Relaxed point defects in SGe2Te (P63mc)

Each is one defect in a periodic cell, named by the atoms that it adds and removes. Nearby atoms may have rearranged, and its site needn't be the most stable one. Unless it was free, the lattice is the bulk crystal's, which may come from another functional.

One S vacancy (Ge28S13Te14, charge +2), loosely relaxed in r2SCAN+rVV10:
55
Lattice="7.6458 6.6215 0 -1.9115 9.9322 0 0 0 15.6486" pbc="T T T"
Ge 3.815 4.306 1.127
Ge 0.037 4.69 1.097
Ge 5.524 7.582 1.084
Ge 1.938 7.714 1.074
Ge 3.965 11.019 1.139
Ge 5.723 14.43 1.133
Ge 0.294 10.897 1.156
Ge -0.003 0.059 3.059
Ge 1.951 3.382 3.065
Ge -0.002 6.595 3.066
Ge 3.925 6.73 3.09
Ge 1.883 10.034 3.133
Ge 5.738 10.013 3.127
Ge 3.843 13.328 3.133
Te 0.059 2.26 4.615
Te 1.973 5.589 4.586
Te -0.005 8.848 4.589
Te 3.839 8.89 4.635
Te 5.784 5.589 4.685
Te 1.94 12.214 4.675
Te 5.77 12.2 4.688
S 0.002 4.414 7.666
S 3.787 4.397 7.693
S 1.889 7.714 7.703
S 5.723 7.734 7.686
S -0.007 11.006 7.665
S 3.816 11.036 7.678
S 5.699 14.342 7.721
Ge -0.037 2.243 8.811
Ge 1.869 5.542 8.84
Ge 5.689 5.548 8.844
Ge -0.038 8.854 8.848
Ge 3.792 8.862 8.83
Ge 1.855 12.156 8.825
Ge 5.685 12.165 8.839
Ge 1.893 3.233 10.818
Ge -0.009 6.545 10.846
Ge 3.803 6.549 10.846
Ge 1.893 9.847 10.834
Ge 5.722 9.846 10.83
Ge 3.813 13.167 10.836
Ge 5.714 16.483 10.835
Te -0.032 4.347 12.385
Te 3.786 4.349 12.38
Te 1.878 7.661 12.395
Te 5.707 7.668 12.398
Te -0.031 10.983 12.377
Te 3.794 10.973 12.374
Te 5.701 14.295 12.384
S 5.668 5.499 15.609
S 1.895 5.584 15.582
S 3.795 8.769 15.591
S 0.086 8.864 15.611
S 2.006 12.085 15.636
S 5.772 12.238 15.625

One S vacancy (Ge28S13Te14, charge -2), loosely relaxed in r2SCAN+rVV10:
55
Lattice="7.6458 6.6215 0 -1.9115 9.9322 0 0 0 15.6486" pbc="T T T"
Ge 0.145 4.207 0.773
Ge 5.966 7.619 0.795
Ge -0.132 11.104 0.877
Ge 3.79 4.283 1.047
Ge 5.722 14.261 1.025
Ge 2.004 7.75 1.111
Ge 3.938 10.946 1.089
Ge 1.601 10.155 2.659
Ge 0.102 6.511 2.832
Ge 4.106 6.946 2.763
Ge 1.851 3.507 2.998
Ge 7.608 6.685 3.003
Ge 5.772 10.061 2.975
Ge 3.853 13.318 3.016
Te 0.053 8.86 4.386
Te 1.949 5.634 4.523
Te 5.697 5.6 4.537
Te 3.86 8.956 4.455
Te 1.901 12.164 4.451
Te 5.824 12.249 4.531
Te 0.046 2.246 4.559
S -0.013 4.409 7.845
S 3.802 4.401 7.833
S 1.901 7.725 7.83
S 5.709 7.725 7.847
S -0.005 11.008 7.823
S 3.82 11.032 7.834
S 5.725 14.356 7.835
Ge -0.062 2.233 8.989
Ge 1.867 5.541 8.986
Ge 5.684 5.543 8.984
Ge -0.036 8.87 8.979
Ge 3.769 8.852 8.979
Ge 1.871 12.156 8.973
Ge 5.698 12.169 8.986
Ge 1.888 3.239 10.952
Ge -0.006 6.534 10.968
Ge 3.814 6.556 10.971
Ge 1.898 9.862 10.969
Ge 5.726 9.865 10.968
Ge 3.813 13.169 10.962
Ge 5.72 16.486 10.954
Te -0.033 4.336 12.549
Te 3.782 4.355 12.505
Te 1.874 7.681 12.528
Te 5.722 7.68 12.539
Te -0.055 10.984 12.525
Te 3.783 10.981 12.526
Te 5.717 14.295 12.513
S 5.716 5.35 15.537
S 0.074 8.87 15.542
S 1.887 12.118 15.514
S 5.683 12.145 15.524
S 1.959 5.618 15.551
S 3.863 8.785 15.569

One S vacancy (Ge28S13Te14, charge +1, atomic moments summing to 0.5 μB), relaxed in r2SCAN+rVV10:
55
Lattice="7.6458 6.6215 0 -1.9115 9.9322 0 0 0 15.6486" pbc="T T T"
Ge 3.828 4.31 1.112
Ge 0.031 4.628 1.11
Ge 5.597 7.611 1.095
Ge 1.938 7.721 1.102
Ge 0.118 11.002 1.071
Ge 3.937 11.015 1.147
Ge 5.751 14.411 1.126
Ge 1.954 3.362 3.04
Ge 1.834 10.04 3.036
Ge 0.016 0.041 3.072
Ge -0.001 6.596 3.079
Ge 3.916 6.756 3.068
Ge 5.714 10.017 3.129
Ge 3.852 13.317 3.12
Te 0.068 2.259 4.592
Te 1.98 5.573 4.567
Te 0.02 8.837 4.593
Te 3.834 8.876 4.642
Te 1.943 12.199 4.637
Te 5.766 5.588 4.659
Te 5.769 12.198 4.683
S -0.003 4.405 7.703
S 3.807 4.402 7.703
S 1.898 7.712 7.714
S 5.727 7.725 7.704
S -0.007 11.009 7.697
S 3.827 11.026 7.71
S 5.712 14.345 7.724
Ge -0.044 2.24 8.838
Ge 3.787 8.856 8.846
Ge 1.865 12.169 8.84
Ge 1.871 5.543 8.852
Ge 5.69 5.552 8.852
Ge -0.035 8.86 8.857
Ge 5.689 12.17 8.853
Ge 1.899 3.231 10.816
Ge -0.007 6.537 10.841
Ge 3.812 6.548 10.836
Ge 1.899 9.853 10.834
Ge 5.723 9.854 10.82
Ge 3.821 13.164 10.832
Ge 5.724 16.478 10.826
Te -0.034 4.334 12.39
Te 3.789 4.35 12.377
Te 1.877 7.671 12.393
Te 5.718 7.679 12.387
Te -0.036 10.986 12.387
Te 3.799 10.977 12.384
Te 5.71 14.292 12.388
S 5.71 5.507 15.619
S 1.89 5.586 15.605
S 3.809 8.778 15.614
S 0.076 8.861 15.619
S 1.985 12.098 15.623
S 5.753 12.213 15.635

One S vacancy (Ge28S13Te14, charge -1, atomic moments summing to 0.5 μB), loosely relaxed in r2SCAN+rVV10:
55
Lattice="7.6458 6.6215 0 -1.9115 9.9322 0 0 0 15.6486" pbc="T T T"
Ge 0.054 4.344 0.869
Ge 5.843 7.617 0.901
Ge -0.108 11.103 0.913
Ge 3.793 4.31 1.038
Ge 5.747 14.314 1.034
Ge 1.989 7.752 1.086
Ge 3.927 10.953 1.104
Ge 1.631 10.136 2.71
Ge 0.066 6.55 2.88
Ge 3.977 6.858 2.89
Ge -0.003 0.048 3.021
Ge 1.922 3.419 2.98
Ge 5.735 10.057 3.018
Ge 3.866 13.332 3.022
Te 0.054 8.856 4.438
Te 0.072 2.261 4.543
Te 1.978 5.602 4.483
Te 3.858 8.929 4.514
Te 1.931 12.163 4.48
Te 5.729 5.594 4.569
Te 5.822 12.238 4.557
S -0.004 4.406 7.818
S 3.81 4.398 7.811
S 1.903 7.71 7.814
S 5.723 7.722 7.818
S -0.01 11.01 7.808
S 3.825 11.027 7.812
S 5.72 14.345 7.822
Ge -0.045 2.236 8.957
Ge 1.87 5.54 8.964
Ge 5.691 5.548 8.96
Ge -0.035 8.866 8.962
Ge 3.781 8.851 8.951
Ge 1.87 12.167 8.953
Ge 5.688 12.166 8.962
Ge 1.898 3.233 10.925
Ge -0.003 6.535 10.948
Ge 3.819 6.55 10.94
Ge 1.903 9.855 10.939
Ge 5.725 9.854 10.934
Ge 3.816 13.168 10.936
Ge 5.729 16.478 10.931
Te -0.031 4.334 12.508
Te 3.788 4.355 12.483
Te 1.883 7.674 12.494
Te 5.724 7.677 12.503
Te -0.042 10.986 12.496
Te 3.795 10.979 12.491
Te 5.714 14.289 12.491
S 5.735 5.422 15.543
S 1.929 5.607 15.549
S 1.892 12.127 15.55
S 5.692 12.165 15.542
S 3.849 8.782 15.573
S 0.083 8.87 15.561

One Te vacancy (Ge28S14Te13, charge +2), loosely relaxed in r2SCAN+rVV10:
55
Lattice="7.6458 6.6215 0 -1.9115 9.9322 0 0 0 15.6486" pbc="T T T"
S 3.917 8.789 0
Ge 3.768 4.278 1.088
Ge 0.018 4.366 1.079
Ge 5.769 7.587 1.062
Ge 1.919 7.673 1.111
Ge 0.036 10.982 1.089
Ge 5.773 14.298 1.107
Ge 4.048 10.863 1.276
Ge 1.982 3.436 2.982
Ge 3.814 6.701 3.131
Ge -0.036 6.781 3.088
Ge 5.848 9.867 3.119
Ge 1.891 10.08 3.078
Ge -0.08 0.649 3.154
Ge 3.86 13.409 3.157
Te 1.855 5.539 4.603
Te 5.804 5.758 4.64
Te 3.824 8.906 4.621
Te -0.067 9.061 4.564
Te 5.832 12.149 4.606
Te 1.885 12.277 4.629
S 0.007 4.385 7.692
S 3.831 4.4 7.696
S 1.894 7.694 7.679
S 5.72 7.719 7.692
S -0.012 11.02 7.673
S 3.816 11.021 7.677
S 5.726 14.325 7.688
Ge -0.016 2.222 8.85
Ge 1.879 5.527 8.848
Ge 5.715 5.537 8.845
Ge -0.027 8.847 8.833
Ge 3.794 8.828 8.837
Ge 1.893 12.145 8.835
Ge 5.711 12.149 8.84
Ge 0.002 6.529 10.848
Ge 3.818 6.531 10.849
Ge 3.816 13.149 10.85
Ge 1.9 3.216 10.856
Ge 5.727 9.842 10.858
Ge 1.907 9.851 10.861
Ge 5.734 16.469 10.858
Te -0.025 4.341 12.4
Te 3.799 4.334 12.389
Te 5.713 7.649 12.399
Te 1.89 7.657 12.398
Te -0.02 10.957 12.411
Te 3.806 10.963 12.413
Te 5.721 14.269 12.392
S -0.044 2.2 15.553
S 5.645 5.415 15.576
S 1.923 5.505 15.575
S 0.039 8.802 15.572
S 5.742 12.123 15.625
S 1.841 12.163 15.569

One Te vacancy (Ge28S14Te13, charge -2), loosely relaxed in r2SCAN+rVV10:
55
Lattice="7.6458 6.6215 0 -1.9115 9.9322 0 0 0 15.6486" pbc="T T T"
Ge 5.902 7.556 0.914
Ge 5.717 14.355 1.032
Ge -0.016 4.344 1.09
Ge 1.882 7.605 1.136
Ge 0.069 10.885 1.056
Ge 3.35 4.06 1.356
Ge 4.283 10.713 1.376
Ge 3.904 13.5 2.848
Ge 1.886 10.17 2.89
Ge 3.872 6.719 2.963
Ge 0.021 6.843 3.01
Ge -0.07 0.892 3.149
Ge 5.953 9.795 3.157
Ge 1.712 3.219 3.303
Te 5.852 5.732 4.514
Te 3.802 8.916 4.489
Te -0.011 9.118 4.484
Te 5.764 12.2 4.465
Te 2.069 12.306 4.487
Te 1.885 5.636 4.551
S -0.029 4.363 7.748
S 5.734 14.314 7.749
S 3.817 4.388 7.757
S 1.911 7.706 7.753
S 5.716 7.705 7.764
S -0.035 11.031 7.76
S 3.794 10.997 7.769
Ge -0.035 2.226 8.908
Ge 1.872 5.544 8.891
Ge 5.687 5.536 8.891
Ge -0.058 8.825 8.89
Ge 3.777 8.844 8.915
Ge 5.7 12.137 8.888
Ge 1.86 12.158 8.903
Ge -0.027 6.515 10.84
Ge 1.896 3.205 10.907
Ge 3.81 6.503 10.865
Ge 1.884 9.838 10.891
Ge 5.711 9.83 10.884
Ge 3.798 13.133 10.891
Ge 5.722 16.454 10.875
Te -0.042 4.349 12.434
Te 1.873 7.629 12.417
Te 5.697 7.64 12.43
Te 5.71 14.26 12.427
Te 3.792 4.339 12.464
Te -0.052 10.953 12.463
Te 3.775 10.952 12.463
S 6.052 5.574 15.314
S -0.077 2.352 15.456
S 0.226 8.761 15.5
S 1.839 5.474 15.623
S 4.072 8.791 15.597
S 1.61 12.169 15.564
S 5.725 12.175 15.614

One Te vacancy (Ge28S14Te13, charge -1, atomic moments summing to 0.6 μB), loosely relaxed in r2SCAN+rVV10:
55
Lattice="7.6458 6.6215 0 -1.9115 9.9322 0 0 0 15.6486" pbc="T T T"
S 4.012 8.78 -0.001
Ge -0.011 4.399 1.047
Ge 5.872 7.569 0.979
Ge 0.05 10.907 1.046
Ge 5.743 14.39 1.048
Ge 1.947 7.65 1.109
Ge 3.435 4.104 1.218
Ge 4.27 10.742 1.41
Ge 1.91 10.132 2.89
Ge 3.861 13.447 2.937
Ge 3.869 6.713 3.026
Ge -0.011 6.789 3.019
Ge 0.007 0.7 3.124
Ge 1.781 3.297 3.094
Ge 5.98 9.817 3.141
Te 1.886 5.557 4.548
Te 5.855 5.706 4.53
Te 3.841 8.941 4.516
Te 0 9.065 4.485
Te 5.772 12.174 4.497
Te 1.97 12.264 4.509
S -0.029 4.371 7.748
S 3.812 4.39 7.754
S 1.898 7.703 7.753
S 5.722 7.715 7.752
S -0.033 11.034 7.753
S 3.796 11.012 7.758
S 5.728 14.326 7.752
Ge -0.05 2.231 8.909
Ge 1.863 5.54 8.894
Ge 5.687 5.542 8.89
Ge -0.053 8.846 8.891
Ge 3.773 8.85 8.902
Ge 5.689 12.15 8.894
Ge 1.858 12.16 8.901
Ge 1.898 3.217 10.898
Ge -0.016 6.529 10.852
Ge 3.806 6.514 10.867
Ge 1.891 9.846 10.888
Ge 5.709 9.841 10.883
Ge 3.795 13.146 10.891
Ge 5.716 16.458 10.876
Te -0.039 4.358 12.434
Te 1.881 7.638 12.424
Te 5.688 7.646 12.432
Te -0.051 10.961 12.45
Te 5.709 14.264 12.425
Te 3.788 4.351 12.463
Te 3.775 10.965 12.464
S 6.007 5.582 15.408
S -0.078 2.32 15.501
S 0.128 8.772 15.529
S 1.603 12.158 15.524
S 1.88 5.505 15.566
S 5.734 12.149 15.627

One Ge vacancy (Ge27S14Te14, charge -2), relaxed in r2SCAN+rVV10:
55
Lattice="7.6458 6.6215 0 -1.9115 9.9322 0 0 0 15.6486" pbc="T T T"
S 0.023 2.213 0.022
S 1.923 5.516 0.015
S 5.744 5.506 0.017
S 0.011 8.831 0.019
S 3.83 8.837 0.021
S 1.934 12.147 0.025
S 5.746 12.149 0.021
Ge 0.061 4.378 1.174
Ge 3.878 4.376 1.173
Ge 1.949 7.683 1.161
Ge 5.776 7.685 1.16
Ge 0.047 10.994 1.173
Ge 3.87 11.005 1.171
Ge 5.776 14.295 1.167
Ge 0.017 6.696 3.116
Ge 3.834 6.69 3.125
Ge 1.926 10.005 3.131
Ge 5.752 9.995 3.149
Ge 3.843 13.319 3.104
Ge 0.011 0.09 3.153
Ge 1.914 3.376 3.161
Te 0.026 2.261 4.747
Te 1.95 5.584 4.69
Te 5.759 5.561 4.677
Te 0.038 8.868 4.68
Te 3.847 8.872 4.691
Te 1.974 12.198 4.676
Te 5.766 12.202 4.673
S 0.271 10.936 7.548
S -0.023 4.655 7.613
S 5.46 7.576 7.582
S 3.785 4.342 7.706
S 1.891 7.72 7.744
S 3.9 11.013 7.701
S 5.715 14.427 7.67
Ge 1.745 5.546 8.826
Ge 5.585 5.605 8.794
Ge 3.831 8.739 8.818
Ge 0.006 8.995 8.792
Ge 1.919 12.058 8.783
Ge 5.82 12.264 8.76
Ge 1.854 3.191 10.71
Ge 3.824 13.157 10.704
Ge -0.014 6.523 10.792
Ge 3.811 6.564 10.77
Ge 7.617 6.604 10.75
Ge 5.74 9.84 10.768
Ge 1.888 9.867 10.8
Te 3.759 4.323 12.247
Te 3.822 10.985 12.323
Te 5.688 14.329 12.291
Te -0.028 4.366 12.373
Te 1.874 7.678 12.36
Te 5.678 7.666 12.386
Te -0.036 10.979 12.389

One Ge vacancy (Ge27S14Te14, charge -1, atomic moments summing to 0.7 μB), loosely relaxed in r2SCAN+rVV10:
55
Lattice="7.6458 6.6215 0 -1.9115 9.9322 0 0 0 15.6486" pbc="T T T"
Ge 0.056 4.385 1.123
Ge 3.873 4.38 1.113
Ge 1.949 7.691 1.111
Ge 5.77 7.691 1.112
Ge 0.039 11.003 1.118
Ge 3.867 11.009 1.117
Ge 5.771 14.306 1.116
Ge 0.011 0.1 3.109
Ge 1.914 3.38 3.111
Ge 0.011 6.704 3.08
Ge 3.829 6.698 3.083
Ge 1.919 10.007 3.077
Ge 5.754 10.002 3.106
Ge 3.834 13.319 3.057
Te 1.942 5.582 4.649
Te 5.76 5.559 4.63
Te 0.031 8.884 4.644
Te 3.842 8.892 4.644
Te 1.964 12.19 4.636
Te 5.755 12.21 4.635
Te 0.033 2.267 4.706
S 0.248 10.942 7.635
S 3.75 4.318 7.745
S -0.051 4.654 7.683
S 5.488 7.561 7.658
S 1.903 7.719 7.739
S 3.917 11.017 7.724
S 5.73 14.451 7.719
Ge 5.591 5.578 8.836
Ge 3.852 8.719 8.848
Ge 0.04 8.968 8.836
Ge 1.927 12.04 8.824
Ge 5.818 12.252 8.807
Ge 1.737 5.555 8.856
Ge 1.896 3.21 10.781
Ge 3.811 6.552 10.823
Ge 5.71 9.86 10.812
Ge 3.818 13.161 10.787
Ge 5.723 16.491 10.813
Ge -0.021 6.527 10.857
Ge 1.88 9.867 10.862
Te 3.772 4.339 12.329
Te -0.02 4.344 12.398
Te 1.887 7.66 12.399
Te 5.694 7.66 12.4
Te -0.036 10.983 12.421
Te 3.814 10.984 12.375
Te 5.695 14.303 12.365
S 0.017 2.219 15.62
S 1.918 5.523 15.614
S 5.741 5.517 15.614
S 0.01 8.837 15.622
S 3.832 8.84 15.619
S 1.932 12.147 15.617
S 5.747 12.153 15.62

One interstitial S atom (Ge28S15Te14, charge -2), loosely relaxed in r2SCAN+rVV10:
57
Lattice="7.6458 6.6215 0 -1.9115 9.9322 0 0 0 15.6486" pbc="T T T"
Ge 6.211 7.98 0.884
Ge 0.059 10.511 0.919
Ge 5.223 14.502 0.931
Ge 3.858 10.957 1.011
Ge 3.584 4.101 1.12
Ge -0.112 4.734 1.098
Ge 2.264 7.673 1.079
Ge -0.031 6.81 2.998
Ge 5.738 10.003 3.021
Ge 1.785 3.328 3.051
Ge 3.9 6.645 3.082
Ge 1.877 9.95 3.091
Ge 3.719 13.345 3.07
Ge 7.619 6.665 3.221
Te 1.876 5.584 4.511
Te 5.73 12.218 4.521
Te 3.875 8.887 4.59
Te 1.833 12.179 4.595
Te -0.113 2.273 4.736
Te 5.758 5.468 4.773
Te 0.05 8.904 4.751
S 0.016 4.425 7.808
S 3.83 4.409 7.801
S 1.954 7.721 7.811
S 5.741 7.713 7.823
S 0.013 11.043 7.811
S 3.842 11.037 7.804
S 5.784 14.348 7.806
Ge 1.907 5.569 8.945
Ge 5.745 12.2 8.941
Ge -0.016 2.257 8.955
Ge 5.7 5.558 8.962
Ge -0.018 8.869 8.958
Ge 3.812 8.883 8.955
Ge 1.892 12.178 8.951
Ge 1.932 3.233 10.871
Ge 3.845 6.535 10.861
Ge 0.013 6.556 10.858
Ge -1.882 9.861 10.895
Ge 1.937 9.869 10.902
Ge 5.745 9.858 10.905
Ge 3.851 13.161 10.894
Te 0.004 4.395 12.436
Te 3.809 4.359 12.435
Te 1.929 7.648 12.426
Te 5.734 7.65 12.453
Te -0.007 10.994 12.46
Te 3.812 10.995 12.484
Te 5.733 14.305 12.459
S 5.716 16.469 15.233
S 0.739 8.646 15.384
S -0.016 2.87 15.481
S 5.149 5.12 15.511
S 4.074 8.799 15.524
S 1.878 5.551 15.633
S 1.753 11.971 15.571
S 5.573 12.313 15.551

One interstitial S atom (Ge28S15Te14, charge -1, atomic moments summing to 0.7 μB), loosely relaxed in r2SCAN+rVV10:
57
Lattice="7.6458 6.6215 0 -1.9115 9.9322 0 0 0 15.6486" pbc="T T T"
S 1.887 5.545 0.001
Ge 6.214 8.002 0.905
Ge 0.069 10.506 0.942
Ge 3.846 10.973 1.043
Ge 5.202 14.499 0.97
Ge 3.579 4.101 1.134
Ge -0.116 4.734 1.108
Ge 2.272 7.676 1.092
Ge -0.041 6.793 3.016
Ge 5.749 10.009 3.048
Ge 1.799 3.344 3.087
Ge 3.861 6.657 3.114
Ge 1.876 9.946 3.117
Ge 3.711 13.336 3.1
Ge 7.621 6.677 3.21
Te 1.859 5.59 4.552
Te 3.882 8.896 4.613
Te 1.836 12.171 4.625
Te 5.723 12.23 4.553
Te -0.117 2.272 4.738
Te 0.028 8.899 4.75
Te 5.757 5.496 4.756
S 0.016 4.421 7.791
S 3.841 4.409 7.781
S 1.949 7.725 7.788
S 5.744 7.714 7.796
S 0.011 11.04 7.788
S 3.84 11.035 7.786
S 5.776 14.344 7.784
Ge -0.01 2.251 8.933
Ge 1.907 5.568 8.919
Ge 5.71 5.561 8.936
Ge -0.018 8.867 8.934
Ge 3.813 8.877 8.934
Ge 1.899 12.177 8.926
Ge 5.741 12.194 8.922
Ge 3.853 6.534 10.845
Ge 0.022 6.555 10.841
Ge 1.934 3.228 10.855
Ge -1.883 9.86 10.882
Ge 1.941 9.861 10.886
Ge 5.751 9.862 10.888
Ge 3.851 13.157 10.883
Te 0.014 4.395 12.413
Te 3.81 4.356 12.415
Te 1.937 7.645 12.405
Te 5.729 7.657 12.43
Te 0.004 10.99 12.438
Te 5.746 14.297 12.434
Te 3.818 10.985 12.463
S 5.717 16.454 15.269
S 0.717 8.634 15.414
S -0.014 2.871 15.491
S 5.143 5.138 15.541
S 4.065 8.788 15.535
S 1.776 11.965 15.581
S 5.582 12.322 15.56

One interstitial Te atom (Ge28S14Te15, charge -2), loosely relaxed in r2SCAN+rVV10:
57
Lattice="7.6458 6.6215 0 -1.9115 9.9322 0 0 0 15.6486" pbc="T T T"
S -0.449 2.391 0.055
S 1.881 5.599 0.133
Ge 3.658 4.196 0.991
Ge 5.687 7.317 1.097
Ge 2.128 7.778 1.124
Ge 0.453 10.963 1.122
Ge 5.909 14.3 1.141
Ge 0.013 4.575 1.201
Te 3.407 10.818 1.188
Ge 5.592 9.984 2.997
Ge 3.8 13.29 3.001
Ge 0.016 0.077 3.146
Ge 1.901 3.325 3.116
Ge -0.019 6.689 3.217
Ge 3.83 6.715 3.188
Ge 1.82 9.849 3.417
Te 5.701 12.143 4.623
Te 0.009 2.274 4.663
Te 1.942 5.517 4.679
Te 5.747 5.57 4.672
Te 1.946 12.228 4.716
Te 3.904 8.83 4.8
Te -0.19 8.789 4.895
S -0.087 4.512 7.832
S 3.733 4.517 7.834
S 1.865 7.835 7.807
S 5.673 7.843 7.849
S -0.083 11.151 7.819
S 3.731 11.151 7.837
S 5.641 14.451 7.829
Ge -0.124 8.984 8.948
Ge -0.105 2.364 8.979
Ge 1.816 5.669 8.961
Ge 5.634 5.679 8.976
Ge 3.701 8.977 8.978
Ge 1.793 12.303 8.975
Ge 5.615 12.288 8.972
Ge 7.578 6.635 10.814
Ge 1.836 3.36 10.916
Ge -0.08 6.66 10.901
Ge 3.726 6.669 10.875
Ge 1.801 9.964 10.889
Ge 5.66 10.011 10.889
Ge 3.716 13.332 10.904
Te 5.677 7.779 12.37
Te -0.154 11.079 12.427
Te 5.636 14.423 12.449
Te -0.084 4.48 12.475
Te 3.716 4.524 12.484
Te 1.809 7.788 12.458
Te 3.676 11.123 12.454
Ge 5.107 9.943 14.919
S 2.882 2.616 15.115
S 3.943 7.817 15.17
S 6.305 12.456 15.402
S 5.872 5.231 15.625
S 0.098 8.932 15.639

One interstitial Te atom (Ge28S14Te15, charge -1, atomic moments summing to 0.7 μB), loosely relaxed in r2SCAN+rVV10:
57
Lattice="7.6458 6.6215 0 -1.9115 9.9322 0 0 0 15.6486" pbc="T T T"
S -0.436 2.399 0.033
S 1.875 5.568 0.132
Ge 3.656 4.201 1.01
Ge 5.681 7.359 1.118
Ge 2.103 7.752 1.138
Ge 0.49 10.964 1.114
Ge 5.916 14.33 1.145
Ge -0.02 4.566 1.211
Te 3.411 10.844 1.174
Ge 5.589 9.999 3.036
Ge 1.905 3.332 3.144
Ge 3.799 13.291 3.05
Ge 0.014 0.07 3.158
Ge -0.04 6.69 3.237
Ge 3.826 6.719 3.205
Ge 1.835 9.881 3.43
Te -0.012 2.281 4.66
Te 1.934 5.535 4.691
Te 5.751 5.592 4.691
Te 1.932 12.238 4.748
Te 5.697 12.151 4.665
Te 3.895 8.835 4.82
Te -0.18 8.804 4.885
S -0.082 4.499 7.817
S 3.74 4.518 7.821
S 1.86 7.822 7.801
S 5.679 7.83 7.834
S -0.086 11.143 7.814
S 3.736 11.143 7.821
S 5.648 14.449 7.817
Ge -0.122 8.974 8.938
Ge -0.102 2.356 8.97
Ge 1.813 5.66 8.952
Ge 5.633 5.672 8.962
Ge 3.708 8.974 8.961
Ge 1.799 12.297 8.958
Ge 5.625 12.279 8.954
Ge 7.587 6.623 10.817
Ge 1.843 3.35 10.908
Ge -0.083 6.645 10.896
Ge 3.73 6.66 10.87
Ge 1.801 9.948 10.869
Ge 5.662 9.998 10.877
Ge 3.722 13.331 10.881
Te 1.811 7.778 12.443
Te 5.677 7.772 12.367
Te -0.141 11.071 12.416
Te 3.674 11.117 12.425
Te 5.634 14.411 12.441
Te -0.084 4.465 12.467
Te 3.728 4.511 12.471
Ge 5.08 9.939 14.894
S 2.876 2.62 15.128
S 3.911 7.807 15.198
S 6.305 12.489 15.416
S 5.904 5.279 15.626
S 0.099 8.931 15.625

One interstitial Ge atom (Ge29S14Te14, charge +2), loosely relaxed in r2SCAN+rVV10:
57
Lattice="7.6458 6.6215 0 -1.9115 9.9322 0 0 0 15.6486" pbc="T T T"
Ge 0.035 4.361 1.006
Ge 3.875 4.37 1.006
Ge 1.937 7.666 0.992
Ge 5.747 7.664 0.987
Ge 0.012 10.968 0.975
Ge 3.84 10.974 0.976
Ge 5.776 14.276 1
Ge 0.005 0.046 2.869
Ge 1.983 3.378 2.971
Ge -0.01 6.595 2.962
Ge 3.776 6.72 2.955
Ge 1.952 10.024 2.963
Ge 5.682 10 2.966
Ge 3.836 13.236 2.997
Te 0.027 2.238 4.454
Te 1.946 5.543 4.543
Te 5.733 5.555 4.47
Te 0.035 8.841 4.451
Te 3.838 8.87 4.551
Te 1.93 12.163 4.576
Te 5.759 12.16 4.57
Ge 0.002 0.023 6.449
S -0.013 4.379 7.775
S 3.895 4.474 7.784
S 5.817 7.673 7.794
S 1.883 7.795 7.804
S -0.05 11.005 7.807
S 3.777 11.034 7.8
S 5.769 14.414 7.835
Ge 1.903 5.602 8.932
Ge 5.73 11.966 8.947
Ge 0 2.29 8.991
Ge 5.703 5.573 9.009
Ge -0.032 8.868 9.025
Ge 3.566 8.969 9.022
Ge 2.018 12.335 8.961
Ge 1.905 3.273 10.933
Ge 0.004 6.562 10.913
Ge 3.815 6.555 10.915
Ge 5.767 9.92 10.915
Ge 3.781 13.196 10.931
Ge 5.733 16.509 10.925
Ge 1.919 9.87 10.962
Te 5.695 7.707 12.438
Te 5.715 14.308 12.441
Te -0.011 4.389 12.496
Te 3.798 4.39 12.501
Te 1.886 7.669 12.475
Te -0.028 11.013 12.469
Te 3.817 11.003 12.471
S 0.008 2.181 15.507
S 1.919 5.5 15.519
S 5.732 5.501 15.514
S -0.007 8.781 15.503
S 3.803 8.809 15.493
S 1.947 12.136 15.509
S 5.735 12.108 15.511

Te in place of one Ge atom (Ge27S14Te15, charge +2), relaxed in r2SCAN+rVV10:
56
Lattice="7.6458 6.6215 0 -1.9115 9.9322 0 0 0 15.6486" pbc="T T T"
Ge 0.037 4.395 1.021
Ge 3.861 4.392 1.015
Ge 1.944 7.707 1.01
Ge 5.762 7.708 1.011
Ge 0.025 11.013 1.03
Ge 3.858 11.027 1.015
Ge 5.767 14.325 1.008
Ge 0.012 0.075 3.023
Ge 1.931 3.392 3.032
Ge 0.011 6.698 3.009
Ge 3.84 6.706 3.013
Ge 1.932 10.016 3.026
Ge 5.747 10.014 3.026
Ge 3.839 13.322 3.013
Te 0.026 2.271 4.572
Te 1.946 5.592 4.559
Te 5.759 5.577 4.561
Te 0.031 8.877 4.555
Te 3.857 8.888 4.576
Te 1.956 12.213 4.568
Te 5.766 12.211 4.563
S 0.045 4.802 7.742
S 0.309 10.842 7.688
S 3.792 4.343 7.824
S 5.395 7.48 7.755
S 1.888 7.712 7.813
S 3.874 11.022 7.809
S 5.661 14.378 7.802
Te -0.096 2.254 8.387
Ge 5.584 5.42 9.002
Ge 1.916 5.624 9.02
Ge 0.002 8.805 8.972
Ge 3.732 8.832 8.981
Ge 1.963 12.069 8.962
Ge 5.721 12.29 8.985
Ge 1.914 3.196 10.845
Ge 5.728 9.831 10.876
Ge 5.717 16.47 10.875
Ge 3.797 6.537 10.99
Ge 0.006 6.56 10.97
Ge 1.921 9.845 10.972
Ge 3.826 13.169 10.958
Te -0.017 4.316 12.405
Te 5.736 7.661 12.445
Te -0.048 10.973 12.433
Te 3.78 4.31 12.458
Te 1.891 7.666 12.531
Te 3.826 10.965 12.464
Te 5.707 14.296 12.472
S 0.011 2.227 15.529
S 1.93 5.522 15.516
S 5.725 5.523 15.497
S -0.008 8.843 15.512
S 3.829 8.859 15.511
S 1.93 12.151 15.528
S 5.756 12.171 15.503
